Relaxed structures from a DFT study of acetic acid adsorbed on amorphous SiO2 with 4.1 Si-CH3 per nm²

They can include metastable forms and reference structures, such as a clean host or a free molecule. Learned potentials proposed many of the starting structures, and made any amorphous part.

A slab (C8H28O56Si29), relaxed in r2SCAN+rVV10 with the first 34 atoms held:
121
Lattice="12.0481 0 0 -0.1842 12.0409 0 0 0 32" pbc="T T F"
H 6.495 8.504 5
H 1.397 2.37 5.221
H 5.891 4.253 5.189
H 11.44 11.547 5.236
O 0.269 11.591 5.618
O 0.771 2.226 5.933
O 8.161 3.645 6.092
H 10.633 4.226 6.212
Si 6.606 3.958 6.436
Si 6.571 8.685 6.449
Si 0.771 0.764 6.654
O 7.192 10.182 6.744
H 2.94 4.14 6.884
Si 9.444 3.98 7.027
O 5.941 2.668 7.147
O 7.549 7.546 7.092
O 5.076 8.57 7.086
O 2.237 0.405 7.21
O 6.488 5.182 7.481
O 9.145 0.083 7.704
O 11.695 0.874 7.784
O 9.067 5.368 7.81
O 3.884 10.753 7.875
O 9.703 2.679 7.951
Si 7.654 6.183 7.968
Si 7.948 10.878 8
Si 3.326 0.06 8.346
Si 10.2 1.178 8.301
Si 4.285 9.267 8.312
O 8.806 9.659 8.647
O 2.967 8.441 8.835
O 6.863 11.426 9.101
O 5.329 9.28 9.562
O 2.308 11.819 9.685
Si 2.99 4.307 8.334
O 3.002 5.902 8.475
O 4.473 1.161 8.658
Si 5.354 2.518 8.664
O 4.352 3.734 8.99
O 1.757 3.657 9.169
O 7.332 6.459 9.526
Si 2.853 7.03 9.59
O 6.519 2.635 9.802
O 10.345 1.096 9.902
Si 9.227 9.49 10.203
O 1.42 6.81 10.327
O 10.707 10.055 10.432
O 11.719 3.275 10.63
O 4.144 7.031 10.587
Si 1.287 3.34 10.691
O 9.046 7.979 10.718
Si 7.107 11.459 10.709
O 9.025 3.143 10.825
Si 4.984 8.399 10.917
Si 10.444 2.328 10.955
Si 7.574 2.416 11.015
Si 7.709 7.089 10.963
Si 2.031 0.326 11.13
O 7.918 0.847 11.053
O 8.207 10.361 11.092
O 2.013 1.962 11.178
O 0.341 11.873 11.361
O 6.426 7.959 11.514
O 1.714 4.605 11.679
Si 11.457 10.623 11.745
O 5.886 11.22 11.741
Si 1.179 6.164 11.8
O 3.973 9.254 11.849
O 8.07 5.985 12.064
O 0.341 9.373 12.185
O 2.8 11.675 12.25
O 10.716 1.755 12.426
O 11.736 6.184 12.441
O 7.036 2.737 12.517
O 1.96 7.214 12.786
Si 3.382 10.312 12.93
O 10.401 11.189 12.854
H 2.981 3.931 13.081
H 10.409 4.293 13.19
H 8.928 3.429 13.306
Si 1.162 8.559 13.316
Si 5.991 11.198 13.401
Si 10.284 0.637 13.517
Si 8.575 5.832 13.617
H 7.083 9.083 13.746
H 8.309 10.338 13.691
O 8.712 0.961 13.821
O 3.477 3.46 13.778
C 9.481 4.231 13.76
O 6.172 0.686 13.911
Si 7.319 1.822 13.873
O 2.267 9.588 13.863
O 4.563 10.664 13.947
Si 11.331 6.639 14.001
O 9.738 6.947 13.986
O 1.443 2.56 14.055
C 7.311 10.105 14.053
C 2.612 2.613 14.365
H 6.294 5.44 14.431
O 0.061 8.04 14.373
H 6.756 7.131 14.599
C 7.113 6.105 14.711
H 9.736 3.963 14.783
H 0.213 0.499 14.944
H -0.025 4.395 14.855
H 4.069 1.186 14.958
C 11.207 0.723 15.099
H 7.306 10.143 15.145
C 11.954 5.412 15.237
C 3.27 1.775 15.412
C 7.083 2.767 15.432
H 6.097 3.236 15.407
H 11.144 1.714 15.549
H 0.908 5.725 15.539
H 7.821 3.53 15.65
H 7.345 5.949 15.766
H 10.605 12.034 15.797
H 2.539 1.122 15.879
H 11.334 5.406 16.137
H 7.083 2.042 16.25
H 3.731 2.417 16.165

A slab (C8H28O56Si29), relaxed in r2SCAN+rVV10 with the first 34 atoms held:
121
Lattice="12.0481 0 0 -0.1842 12.0409 0 0 0 32" pbc="T T F"
H 6.495 8.504 5
H 1.397 2.37 5.221
H 5.891 4.253 5.189
H 11.44 11.547 5.236
O 0.269 11.591 5.618
O 0.771 2.226 5.933
O 8.161 3.645 6.092
H 10.633 4.226 6.212
Si 6.606 3.958 6.436
Si 6.571 8.685 6.449
Si 0.771 0.764 6.654
O 7.192 10.182 6.744
H 2.94 4.14 6.884
Si 9.444 3.98 7.027
O 5.941 2.668 7.147
O 7.549 7.546 7.092
O 5.076 8.57 7.086
O 2.237 0.405 7.21
O 6.488 5.182 7.481
O 9.145 0.083 7.704
O 11.695 0.874 7.784
O 9.067 5.368 7.81
O 3.884 10.753 7.875
O 9.703 2.679 7.951
Si 7.654 6.183 7.968
Si 7.948 10.878 8
Si 3.326 0.06 8.346
Si 10.2 1.178 8.301
Si 4.285 9.267 8.312
O 8.806 9.659 8.647
O 2.967 8.441 8.835
O 6.863 11.426 9.101
O 5.329 9.28 9.562
O 2.308 11.819 9.685
Si 3.003 4.31 8.328
O 3.012 5.905 8.471
O 4.467 1.165 8.66
Si 5.358 2.517 8.667
O 4.374 3.751 8.962
O 1.779 3.652 9.167
O 7.334 6.446 9.535
Si 2.843 7.03 9.585
O 6.511 2.615 9.819
O 10.327 1.085 9.901
Si 9.22 9.484 10.204
O 1.414 6.806 10.313
O 10.697 10.051 10.436
O 11.693 3.276 10.55
O 4.144 7.024 10.588
Si 1.261 3.353 10.673
O 9.042 7.972 10.717
Si 7.106 11.458 10.712
O 9.007 3.146 10.817
Si 10.431 2.339 10.925
Si 4.978 8.409 10.921
Si 7.567 2.405 11.034
Si 7.705 7.087 10.974
Si 2.017 0.33 11.123
O 7.93 0.838 11.067
O 8.196 10.35 11.093
O 1.954 1.966 11.197
O 0.331 11.868 11.344
H 4.653 5.212 11.517
O 6.416 7.958 11.509
O 1.603 4.604 11.685
Si 11.455 10.619 11.742
O 5.884 11.232 11.746
O 4.537 4.289 11.809
Si 1.146 6.176 11.794
O 3.961 9.267 11.836
O 8.042 6.013 12.111
O 0.339 9.378 12.184
O 2.79 11.688 12.246
O 10.739 1.787 12.399
O 11.697 6.244 12.417
O 7.07 2.707 12.555
O 1.94 7.227 12.763
Si 3.381 10.326 12.926
O 10.418 11.205 12.86
H 4.271 2.152 13.047
C 4.205 4.309 13.112
H 10.378 4.345 13.137
H 8.905 3.473 13.305
Si 1.167 8.567 13.316
Si 6.005 11.186 13.408
Si 10.346 0.665 13.502
H 2.745 2.869 13.569
C 3.832 2.956 13.631
Si 8.571 5.87 13.663
H 7.102 9.058 13.678
H 8.316 10.328 13.71
C 9.479 4.266 13.75
O 4.185 5.327 13.766
O 8.791 0.968 13.873
Si 7.38 1.803 13.915
O 2.267 9.602 13.856
O 4.564 10.679 13.938
O 6.245 0.66 13.951
Si 11.335 6.668 13.992
O 9.747 6.977 14.012
C 7.313 10.067 14.034
O 0.069 8.061 14.383
H 6.277 5.636 14.584
H 0.41 0.71 14.734
H 4.115 2.87 14.678
H 9.775 3.985 14.758
H -0.06 4.392 14.794
C 7.189 6.173 14.84
H 6.943 7.237 14.837
C 11.404 0.837 14.994
H 7.28 10.059 15.126
C -0.029 5.413 15.17
H 6.313 3.436 15.395
H 1.016 5.673 15.354
H 11.283 1.818 15.457
C 7.17 2.765 15.468
H 11.155 0.076 15.736
H 8.031 3.355 15.766
H 7.484 5.911 15.858
H 11.502 5.442 16.132
H 6.958 2.045 16.262

A slab (C8H28O56Si29), relaxed in r2SCAN+rVV10 with the first 34 atoms held:
121
Lattice="12.0481 0 0 -0.1842 12.0409 0 0 0 32" pbc="T T F"
H 6.495 8.504 5
H 1.397 2.37 5.221
H 5.891 4.253 5.189
H 11.44 11.547 5.236
O 0.269 11.591 5.618
O 0.771 2.226 5.933
O 8.161 3.645 6.092
H 10.633 4.226 6.212
Si 6.606 3.958 6.436
Si 6.571 8.685 6.449
Si 0.771 0.764 6.654
O 7.192 10.182 6.744
H 2.94 4.14 6.884
Si 9.444 3.98 7.027
O 5.941 2.668 7.147
O 7.549 7.546 7.092
O 5.076 8.57 7.086
O 2.237 0.405 7.21
O 6.488 5.182 7.481
O 9.145 0.083 7.704
O 11.695 0.874 7.784
O 9.067 5.368 7.81
O 3.884 10.753 7.875
O 9.703 2.679 7.951
Si 7.654 6.183 7.968
Si 7.948 10.878 8
Si 3.326 0.06 8.346
Si 10.2 1.178 8.301
Si 4.285 9.267 8.312
O 8.806 9.659 8.647
O 2.967 8.441 8.835
O 6.863 11.426 9.101
O 5.329 9.28 9.562
O 2.308 11.819 9.685
Si 3.001 4.307 8.335
O 2.98 5.9 8.486
O 4.466 1.166 8.66
Si 5.357 2.519 8.668
O 4.37 3.748 8.98
O 1.782 3.627 9.17
O 7.329 6.456 9.526
Si 2.848 7.033 9.599
O 6.514 2.615 9.816
O 10.334 1.08 9.9
Si 9.222 9.483 10.203
O 1.42 6.825 10.349
O 10.703 10.042 10.44
O 11.705 3.266 10.57
O 4.143 7.035 10.587
Si 1.274 3.339 10.68
O 9.044 7.972 10.713
Si 7.108 11.457 10.71
O 9.018 3.142 10.809
Si 10.436 2.331 10.927
Si 4.986 8.396 10.916
Si 7.573 2.407 11.027
Si 7.706 7.083 10.963
Si 2.025 0.321 11.128
O 7.931 0.838 11.064
O 8.204 10.354 11.094
O 1.968 1.956 11.219
O 0.339 11.856 11.355
O 6.428 7.959 11.513
O 1.626 4.594 11.685
Si 11.46 10.608 11.747
O 5.887 11.226 11.746
Si 1.16 6.16 11.811
O 3.98 9.251 11.855
O 8.077 5.99 12.068
O 0.346 9.362 12.189
O 2.794 11.67 12.25
O 10.735 1.772 12.402
O 7.091 2.712 12.547
O 11.719 6.224 12.46
O 4.505 4.315 12.826
O 1.961 7.202 12.807
Si 3.39 10.313 12.931
O 10.421 11.191 12.867
H 10.41 4.332 13.171
H 8.929 3.465 13.277
Si 1.166 8.558 13.328
Si 6.005 11.189 13.406
Si 10.336 0.653 13.504
Si 8.57 5.849 13.624
C 3.75 4.095 13.738
C 9.489 4.253 13.749
H 7.108 9.065 13.692
H 8.318 10.335 13.711
H 3.967 1.974 13.808
O 6.231 0.668 13.938
O 8.781 0.961 13.876
Si 7.373 1.806 13.902
H 2.299 2.575 13.929
O 2.278 9.583 13.866
O 4.567 10.675 13.947
H 3.363 5.924 13.992
Si 11.312 6.667 14.019
O 9.721 6.978 14.001
C 7.316 10.076 14.041
C 3.334 2.746 14.235
O 3.15 5.087 14.439
H 6.295 5.426 14.39
O 0.065 8.056 14.393
H 6.731 7.122 14.6
H 0.394 0.667 14.75
C 7.096 6.098 14.706
H 9.746 3.962 14.765
H -0.033 4.427 14.863
C 11.39 0.826 15
H 7.287 10.076 15.133
H 3.361 2.711 15.325
C 11.908 5.433 15.267
H 11.29 1.818 15.445
C 7.138 2.751 15.462
H 6.145 3.205 15.459
H 0.839 5.75 15.626
H 7.864 3.53 15.668
H 11.117 0.086 15.754
H 7.31 5.929 15.763
H 11.236 5.386 16.127
H 7.164 2.029 16.282

A slab (C8H28O56Si29), relaxed in r2SCAN+rVV10 with the first 34 atoms held:
121
Lattice="12.0481 0 0 -0.1842 12.0409 0 0 0 32" pbc="T T F"
H 6.495 8.504 5
H 1.397 2.37 5.221
H 5.891 4.253 5.189
H 11.44 11.547 5.236
O 0.269 11.591 5.618
O 0.771 2.226 5.933
O 8.161 3.645 6.092
H 10.633 4.226 6.212
Si 6.606 3.958 6.436
Si 6.571 8.685 6.449
Si 0.771 0.764 6.654
O 7.192 10.182 6.744
H 2.94 4.14 6.884
Si 9.444 3.98 7.027
O 5.941 2.668 7.147
O 7.549 7.546 7.092
O 5.076 8.57 7.086
O 2.237 0.405 7.21
O 6.488 5.182 7.481
O 9.145 0.083 7.704
O 11.695 0.874 7.784
O 9.067 5.368 7.81
O 3.884 10.753 7.875
O 9.703 2.679 7.951
Si 7.654 6.183 7.968
Si 7.948 10.878 8
Si 3.326 0.06 8.346
Si 10.2 1.178 8.301
Si 4.285 9.267 8.312
O 8.806 9.659 8.647
O 2.967 8.441 8.835
O 6.863 11.426 9.101
O 5.329 9.28 9.562
O 2.308 11.819 9.685
Si 3.007 4.319 8.33
O 3.03 5.913 8.463
O 4.471 1.162 8.658
Si 5.358 2.515 8.668
O 4.36 3.735 8.988
O 1.768 3.684 9.171
O 7.332 6.459 9.526
Si 2.865 7.028 9.591
O 6.511 2.625 9.818
O 10.337 1.088 9.9
Si 9.223 9.487 10.204
O 1.437 6.775 10.327
O 10.702 10.053 10.433
O 11.702 3.28 10.575
O 4.15 7.036 10.591
Si 1.269 3.347 10.671
O 9.048 7.976 10.716
Si 7.107 11.461 10.712
O 9.016 3.147 10.815
Si 10.435 2.336 10.931
Si 4.989 8.403 10.921
Si 7.571 2.411 11.03
Si 7.71 7.087 10.964
Si 2.024 0.329 11.126
O 7.93 0.845 11.055
O 8.202 10.357 11.093
O 1.978 1.966 11.177
O 0.336 11.872 11.349
O 6.431 7.964 11.514
O 1.647 4.577 11.72
Si 11.462 10.618 11.74
O 5.887 11.238 11.749
Si 1.172 6.16 11.808
O 3.982 9.262 11.853
O 8.069 5.986 12.066
O 0.353 9.373 12.17
O 2.792 11.681 12.248
O 10.738 1.774 12.401
O 11.721 6.212 12.433
O 7.066 2.723 12.543
O 1.954 7.212 12.788
Si 3.384 10.321 12.928
O 10.422 11.193 12.86
H 10.411 4.328 13.14
H 8.951 3.432 13.292
Si 1.164 8.563 13.313
H 2.14 3.564 13.401
Si 5.996 11.208 13.411
Si 10.324 0.654 13.5
Si 8.567 5.828 13.622
C 9.502 4.241 13.736
H 7.074 9.075 13.728
H 8.303 10.33 13.705
O 8.76 0.953 13.833
O 6.211 0.687 13.944
Si 7.362 1.818 13.905
O 2.269 9.592 13.859
O 4.556 10.693 13.948
Si 11.319 6.661 13.994
O 9.725 6.952 13.996
O 2.115 2.858 14.073
C 7.301 10.091 14.052
O 0.051 8.061 14.366
O 4.156 3.691 14.477
H 6.297 5.386 14.452
H 6.726 7.088 14.606
H 0.365 0.722 14.749
C 3.306 2.863 14.705
C 7.105 6.07 14.719
H 9.784 3.973 14.752
H -0.064 4.407 14.87
C 11.357 0.825 15.008
H 3.747 0.84 15.115
H 7.286 10.113 15.145
C -0.073 5.437 15.221
H 11.222 1.802 15.475
C 7.194 2.741 15.482
H 6.226 3.245 15.489
H 0.956 5.72 15.457
H 11.108 0.054 15.741
C 3.429 1.726 15.67
H 7.971 3.466 15.698
H 7.35 5.923 15.773
H 2.473 1.507 16.143
H 11.409 5.476 16.155
H 7.195 1.993 16.279
H 4.188 1.952 16.413

A slab (C8H28O56Si29), relaxed in r2SCAN+rVV10 with the first 34 atoms held:
121
Lattice="12.0481 0 0 -0.1842 12.0409 0 0 0 32" pbc="T T F"
H 6.495 8.504 5
H 1.397 2.37 5.221
H 5.891 4.253 5.189
H 11.44 11.547 5.236
O 0.269 11.591 5.618
O 0.771 2.226 5.933
O 8.161 3.645 6.092
H 10.633 4.226 6.212
Si 6.606 3.958 6.436
Si 6.571 8.685 6.449
Si 0.771 0.764 6.654
O 7.192 10.182 6.744
H 2.94 4.14 6.884
Si 9.444 3.98 7.027
O 5.941 2.668 7.147
O 7.549 7.546 7.092
O 5.076 8.57 7.086
O 2.237 0.405 7.21
O 6.488 5.182 7.481
O 9.145 0.083 7.704
O 11.695 0.874 7.784
O 9.067 5.368 7.81
O 3.884 10.753 7.875
O 9.703 2.679 7.951
Si 7.654 6.183 7.968
Si 7.948 10.878 8
Si 3.326 0.06 8.346
Si 10.2 1.178 8.301
Si 4.285 9.267 8.312
O 8.806 9.659 8.647
O 2.967 8.441 8.835
O 6.863 11.426 9.101
O 5.329 9.28 9.562
O 2.308 11.819 9.685
Si 2.993 4.302 8.335
O 2.972 5.895 8.49
O 4.468 1.166 8.66
Si 5.356 2.52 8.666
O 4.365 3.746 8.985
O 1.776 3.61 9.16
O 7.325 6.457 9.524
Si 2.839 7.034 9.599
O 6.516 2.628 9.811
O 10.34 1.088 9.902
Si 9.224 9.482 10.203
O 1.408 6.828 10.345
O 10.708 10.035 10.436
O 11.714 3.273 10.596
O 4.139 7.032 10.585
Si 1.286 3.337 10.682
O 9.039 7.971 10.717
Si 7.108 11.457 10.71
O 9.024 3.14 10.825
Si 10.446 2.331 10.94
Si 4.98 8.398 10.916
Si 7.575 2.411 11.023
Si 7.7 7.084 10.962
Si 2.03 0.319 11.132
O 7.925 0.843 11.059
O 8.209 10.359 11.092
O 1.977 1.954 11.219
O 0.344 11.851 11.357
O 6.421 7.957 11.513
O 1.68 4.603 11.657
Si 11.464 10.601 11.744
O 5.889 11.223 11.746
Si 1.188 6.16 11.815
O 3.973 9.256 11.849
O 8.054 5.974 12.059
O 0.344 9.355 12.192
O 2.801 11.67 12.248
O 10.745 1.76 12.412
O 7.053 2.728 12.532
O 11.759 6.174 12.503
O 1.977 7.216 12.786
Si 3.392 10.314 12.933
O 10.415 11.183 12.856
H 10.431 4.318 13.188
H 8.945 3.448 13.291
Si 1.186 8.553 13.322
Si 6.002 11.196 13.407
Si 10.312 0.639 13.499
Si 8.579 5.84 13.609
H 7.1 9.076 13.721
H 8.32 10.337 13.701
O 8.752 0.961 13.832
C 9.501 4.246 13.751
O 6.207 0.679 13.928
Si 7.349 1.813 13.887
O 9.718 6.997 13.937
O 2.275 9.595 13.869
O 4.574 10.662 13.948
Si 11.3 6.698 14.011
C 7.32 10.093 14.048
H 1.793 4.451 14.137
O 0.077 8.055 14.389
H 6.32 5.419 14.475
H 6.75 7.121 14.598
H 0.576 3.307 14.73
C 7.131 6.106 14.723
H 0.322 0.693 14.838
H 9.759 3.989 14.776
C 11.3 0.767 15.044
C 1.329 4.034 15.03
H 7.303 10.111 15.14
O 11.567 5.625 15.19
C 7.141 2.749 15.456
H 6.129 3.158 15.495
H 11.112 1.709 15.561
H 2.103 3.532 15.611
H 7.844 3.554 15.636
H 10.852 11.992 15.72
H 7.389 5.974 15.775
C 0.693 5.136 15.851
O 1.661 6.148 15.97
H 7.228 2.024 16.269
H 1.281 6.869 16.484
H 11.527 3.867 17.104
C 0.221 4.659 17.214
H 1.065 4.281 17.789
H 11.806 5.486 17.755

A slab (C8H28O56Si29), relaxed in r2SCAN+rVV10 with the first 34 atoms held:
121
Lattice="12.0481 0 0 -0.1842 12.0409 0 0 0 32" pbc="T T F"
H 6.495 8.504 5
H 1.397 2.37 5.221
H 5.891 4.253 5.189
H 11.44 11.547 5.236
O 0.269 11.591 5.618
O 0.771 2.226 5.933
O 8.161 3.645 6.092
H 10.633 4.226 6.212
Si 6.606 3.958 6.436
Si 6.571 8.685 6.449
Si 0.771 0.764 6.654
O 7.192 10.182 6.744
H 2.94 4.14 6.884
Si 9.444 3.98 7.027
O 5.941 2.668 7.147
O 7.549 7.546 7.092
O 5.076 8.57 7.086
O 2.237 0.405 7.21
O 6.488 5.182 7.481
O 9.145 0.083 7.704
O 11.695 0.874 7.784
O 9.067 5.368 7.81
O 3.884 10.753 7.875
O 9.703 2.679 7.951
Si 7.654 6.183 7.968
Si 7.948 10.878 8
Si 3.326 0.06 8.346
Si 10.2 1.178 8.301
Si 4.285 9.267 8.312
O 8.806 9.659 8.647
O 2.967 8.441 8.835
O 6.863 11.426 9.101
O 5.329 9.28 9.562
O 2.308 11.819 9.685
Si 2.993 4.305 8.336
O 2.983 5.9 8.483
O 4.469 1.166 8.659
Si 5.356 2.521 8.666
O 4.365 3.748 8.983
O 1.779 3.629 9.175
O 7.33 6.458 9.531
Si 2.843 7.031 9.598
O 6.515 2.64 9.809
O 10.33 1.079 9.9
Si 9.236 9.487 10.199
O 1.419 6.82 10.348
O 10.723 10.029 10.424
O 11.713 3.261 10.585
O 4.145 7.032 10.584
Si 1.282 3.336 10.693
O 9.041 7.977 10.722
Si 7.108 11.45 10.715
O 9.024 3.138 10.816
Si 10.444 2.323 10.936
Si 4.962 8.412 10.911
Si 7.572 2.414 11.021
Si 7.703 7.096 10.963
Si 2.033 0.318 11.135
O 7.905 0.845 11.055
O 8.229 10.368 11.086
O 1.985 1.955 11.219
O 0.341 11.862 11.344
O 6.411 7.969 11.514
O 1.649 4.596 11.687
Si 11.474 10.604 11.735
Si 1.159 6.157 11.814
O 3.955 9.252 11.849
O 5.907 11.179 11.759
O 8.008 6.009 12.099
O 0.367 9.364 12.171
O 2.793 11.66 12.255
O 10.741 1.755 12.405
O 11.704 6.208 12.436
O 7.062 2.746 12.529
H 5.571 5.249 12.743
O 1.942 7.192 12.815
O 10.424 11.176 12.847
Si 3.386 10.307 12.95
H 10.438 4.285 13.213
H 8.953 3.421 13.266
H 5.955 7.53 13.302
Si 1.162 8.554 13.327
Si 6.008 11.203 13.428
Si 10.302 0.628 13.489
Si 8.567 5.796 13.623
H 8.292 10.254 13.572
C 9.493 4.215 13.748
O 8.734 0.941 13.788
C 5.192 5.2 13.765
H 4.136 5.475 13.756
O 6.168 0.712 13.881
Si 7.344 1.811 13.878
O 2.268 9.579 13.877
Si 11.296 6.661 13.994
O 9.695 6.937 13.985
O 4.576 10.659 13.95
H 5.289 4.173 14.113
O 5.75 7.483 14.247
C 7.378 10.227 14.158
H 7.069 9.191 14.292
O 0.024 8.063 14.362
O 7.352 5.857 14.686
C 5.94 6.164 14.671
H 0.309 0.689 14.816
H 9.697 3.94 14.782
H -0.053 4.42 14.859
C 11.29 0.794 15.029
H 7.594 10.633 15.15
C 11.934 5.44 15.234
H 11.131 1.766 15.501
C 7.211 2.71 15.479
H 7.475 3.762 15.46
H 0.889 5.755 15.527
H 11.018 0.018 15.747
H 6.181 2.62 15.829
H 11.318 5.436 16.136
C 5.477 6.099 16.11
H 7.845 2.201 16.21
H 4.415 6.34 16.161
H 5.643 5.104 16.518
H 6.035 6.827 16.698

A slab (C6H24O54Si29), relaxed in r2SCAN+rVV10 with the first 34 atoms held:
113
Lattice="12.0481 0 0 -0.1842 12.0409 0 0 0 28" pbc="T T F"
H 6.495 8.504 5
H 1.397 2.37 5.221
H 5.891 4.253 5.189
H 11.44 11.547 5.236
O 0.269 11.591 5.618
O 0.771 2.226 5.933
O 8.161 3.645 6.092
H 10.633 4.226 6.212
Si 6.606 3.958 6.436
Si 6.571 8.685 6.449
Si 0.771 0.764 6.654
O 7.192 10.182 6.744
H 2.94 4.14 6.884
Si 9.444 3.98 7.027
O 5.941 2.668 7.147
O 7.549 7.546 7.092
O 5.076 8.57 7.086
O 2.237 0.405 7.21
O 6.488 5.182 7.481
O 9.145 0.083 7.704
O 11.695 0.874 7.784
O 9.067 5.368 7.81
O 3.884 10.753 7.875
O 9.703 2.679 7.951
Si 7.654 6.183 7.968
Si 7.948 10.878 8
Si 3.326 0.06 8.346
Si 10.2 1.178 8.301
Si 4.285 9.267 8.312
O 8.806 9.659 8.647
O 2.967 8.441 8.835
O 6.863 11.426 9.101
O 5.329 9.28 9.562
O 2.308 11.819 9.685
Si 2.996 4.305 8.335
O 2.988 5.9 8.479
O 4.468 1.165 8.658
Si 5.356 2.518 8.666
O 4.366 3.745 8.985
O 1.78 3.63 9.172
O 7.331 6.455 9.527
Si 2.849 7.03 9.594
O 6.513 2.622 9.813
O 10.333 1.085 9.901
Si 9.224 9.485 10.203
O 1.421 6.817 10.338
O 10.703 10.048 10.439
O 11.709 3.27 10.582
O 4.148 7.028 10.581
Si 1.28 3.339 10.688
O 9.044 7.974 10.716
Si 7.104 11.454 10.711
O 9.016 3.141 10.82
Si 10.44 2.333 10.933
Si 4.982 8.397 10.916
Si 7.57 2.407 11.025
Si 7.706 7.088 10.963
Si 2.027 0.32 11.131
O 7.922 0.839 11.066
O 8.204 10.356 11.093
O 1.976 1.955 11.215
O 0.339 11.859 11.356
O 6.424 7.959 11.513
O 1.652 4.596 11.683
Si 11.458 10.612 11.749
O 5.884 11.217 11.743
Si 1.169 6.158 11.806
O 3.969 9.247 11.848
O 8.065 5.99 12.071
O 0.337 9.363 12.192
O 2.795 11.663 12.247
O 10.735 1.772 12.407
O 11.717 6.209 12.438
O 7.051 2.723 12.536
O 1.951 7.203 12.798
Si 3.384 10.306 12.931
O 10.415 11.196 12.864
H 10.397 4.315 13.171
H 8.919 3.446 13.293
Si 1.163 8.553 13.325
Si 5.997 11.185 13.404
Si 10.318 0.654 13.504
Si 8.569 5.842 13.624
H 7.113 9.07 13.703
H 8.318 10.345 13.709
O 8.757 0.969 13.848
C 9.478 4.242 13.753
O 6.209 0.667 13.927
Si 7.346 1.806 13.891
O 2.269 9.583 13.865
O 4.568 10.654 13.945
Si 11.322 6.652 13.998
O 9.729 6.958 14
C 7.318 10.086 14.043
O 0.058 8.045 14.385
H 6.301 5.423 14.459
H 6.732 7.125 14.597
C 7.108 6.108 14.722
H 0.352 0.71 14.787
H 9.739 3.963 14.771
H -0.049 4.395 14.83
C 11.339 0.823 15.021
H 7.292 10.093 15.136
C 11.957 5.41 15.219
H 11.195 1.798 15.49
C 7.121 2.744 15.457
H 6.104 3.138 15.491
H 0.921 5.708 15.501
H 7.812 3.559 15.638
H 11.078 0.054 15.75
H 7.35 5.971 15.777
H 11.356 5.403 16.131
H 7.215 2.023 16.273
